Relaxed structures: Cmcm VB(010) on R-3m Ge4As2Te7(0001)

5 cells of VB(010) on 3 of Ge4As2Te7(0001), with [101] along [1-210]; the film is strained by +2.1% and −2.5% in the plane and +0.2% along its normal. The learned potential PET-MAD placed the film on the substrate, for up to three pairs of terminations. DFT then relaxed up to 6 Å on each side of the interface, with the rest of the substrate held and the rest of the film rigid, and the same atoms of each slab alone.

The interface (6 As, 30 B, 12 Ge, 21 Te and 30 V atoms), relaxed in r2SCAN+rVV10:
99
Lattice="4.1423 0 0 -2.0711 10.762 0 0 0 48" pbc="T T F"
Te 0.001 0.001 7.376
Te 2.073 3.588 7.376
Te 0.001 7.175 7.376
As 0.001 2.392 8.912
As 2.072 5.979 8.912
As 0.001 9.566 8.912
Te 2.075 1.198 10.748
Te 0.004 4.785 10.748
Te 2.076 8.372 10.748
Ge 0 0 12.413
Ge 2.071 3.587 12.413
Ge 0 7.175 12.413
Te 0 2.392 14.208
Te 2.071 5.979 14.208
Te 0 9.566 14.208
Ge 2.071 1.196 15.921
Ge 0 4.783 15.921
Ge 2.071 8.37 15.921
Te 0 0 17.682
Te 2.071 3.587 17.682
Te 0 7.175 17.682
Ge 0 2.392 19.442
Ge 2.071 5.979 19.442
Ge 0 9.566 19.442
Te 2.071 1.196 21.155
Te 0 4.783 21.155
Te 2.071 8.37 21.155
Ge 0 0 22.951
Ge 2.071 3.587 22.951
Ge 0 7.175 22.951
Te 0.014 2.386 24.637
Te 2.069 5.933 24.556
Te 0.004 9.566 24.648
As 2.123 1.051 26.021
As 0.566 5.231 26.591
Te 1.993 3.533 28.127
Te 2.141 6.731 28.468
Te 0.21 0.736 28.571
As 0.23 9.105 28.926
V 0.309 2.751 30.344
V 2.341 0.588 30.407
V 2.323 4.907 30.385
V 0.263 7.032 30.418
V 2.34 9.224 30.376
B 2.364 2.733 31.11
B 0.266 4.891 31.102
B 0.269 9.2 31.139
B 0.275 0.591 31.177
B 2.337 7.054 31.161
B 1.312 1.672 32.07
B 3.386 3.81 32.056
B 1.301 5.968 32.08
B -0.769 8.126 32.082
B 1.305 10.275 32.084
V 3.379 1.668 32.774
V 1.313 3.81 32.757
V -0.764 5.96 32.774
V 1.298 8.128 32.776
V -0.761 10.271 32.778
V 1.311 1.665 34.413
V 3.381 3.816 34.411
V 1.31 5.97 34.415
V -0.761 8.124 34.416
V 1.308 10.275 34.419
B 3.381 1.664 35.099
B 1.31 3.816 35.099
B -0.761 5.968 35.099
B 1.31 8.121 35.099
B -0.761 10.273 35.099
B 2.345 0.589 36.101
B 0.274 2.741 36.101
B 2.345 4.893 36.101
B 0.274 7.046 36.101
B 2.345 9.198 36.101
V 0.274 0.588 36.776
V 2.345 2.741 36.776
V 0.274 4.893 36.776
V 2.345 7.045 36.776
V 0.274 9.198 36.776
V 2.345 0.585 38.407
V 0.274 2.738 38.407
V 2.345 4.89 38.407
V 0.274 7.043 38.407
V 2.345 9.195 38.407
B 0.274 0.585 39.101
B 2.345 2.738 39.101
B 0.274 4.89 39.101
B 2.345 7.042 39.101
B 0.274 9.195 39.101
B 1.31 1.66 40.103
B 3.382 3.812 40.103
B 1.31 5.964 40.103
B -0.761 8.117 40.103
B 1.31 10.269 40.103
V 3.381 1.661 40.679
V 1.31 3.814 40.679
V -0.761 5.966 40.679
V 1.31 8.119 40.679
V -0.761 10.271 40.679

The strained slab of Cmcm VB(010) alone (30 B and 30 V atoms), relaxed in r2SCAN+rVV10:
60
Lattice="4.1423 0 0 -2.0711 10.762 0 0 0 24" pbc="T T F"
V 2.29 0.32 6.864
V 0.218 2.473 6.865
V 2.291 4.627 6.864
V 0.217 6.776 6.865
V 2.291 8.932 6.865
B 0.219 0.321 7.478
B 2.29 2.473 7.478
B 0.219 4.625 7.478
B 2.289 6.778 7.478
B 0.219 8.93 7.478
B 1.254 1.397 8.474
B 3.325 3.55 8.474
B 1.254 5.702 8.474
B -0.817 7.854 8.474
B 1.254 10.007 8.474
V 3.325 1.397 9.165
V 1.254 3.549 9.165
V -0.817 5.702 9.165
V 1.254 7.854 9.165
V -0.817 10.006 9.165
V 1.254 1.397 10.819
V 3.326 3.55 10.819
V 1.254 5.702 10.819
V -0.817 7.854 10.819
V 1.254 10.007 10.82
B 3.326 1.397 11.5
B 1.255 3.549 11.5
B -0.817 5.702 11.5
B 1.255 7.854 11.5
B -0.817 10.006 11.5
B 2.29 0.322 12.502
B 0.218 2.474 12.502
B 2.29 4.626 12.502
B 0.218 6.779 12.502
B 2.29 8.931 12.502
V 0.219 0.321 13.177
V 2.29 2.474 13.177
V 0.219 4.626 13.177
V 2.29 6.779 13.177
V 0.219 8.931 13.177
V 2.29 0.319 14.808
V 0.219 2.471 14.808
V 2.29 4.623 14.808
V 0.219 6.776 14.808
V 2.29 8.928 14.808
B 0.219 0.318 15.502
B 2.29 2.471 15.502
B 0.219 4.623 15.502
B 2.29 6.776 15.502
B 0.219 8.928 15.502
B 1.255 1.393 16.504
B 3.326 3.545 16.504
B 1.255 5.697 16.504
B -0.816 7.85 16.504
B 1.255 10.002 16.504
V 3.326 1.395 17.081
V 1.255 3.547 17.081
V -0.816 5.699 17.081
V 1.255 7.852 17.081
V -0.816 10.004 17.081
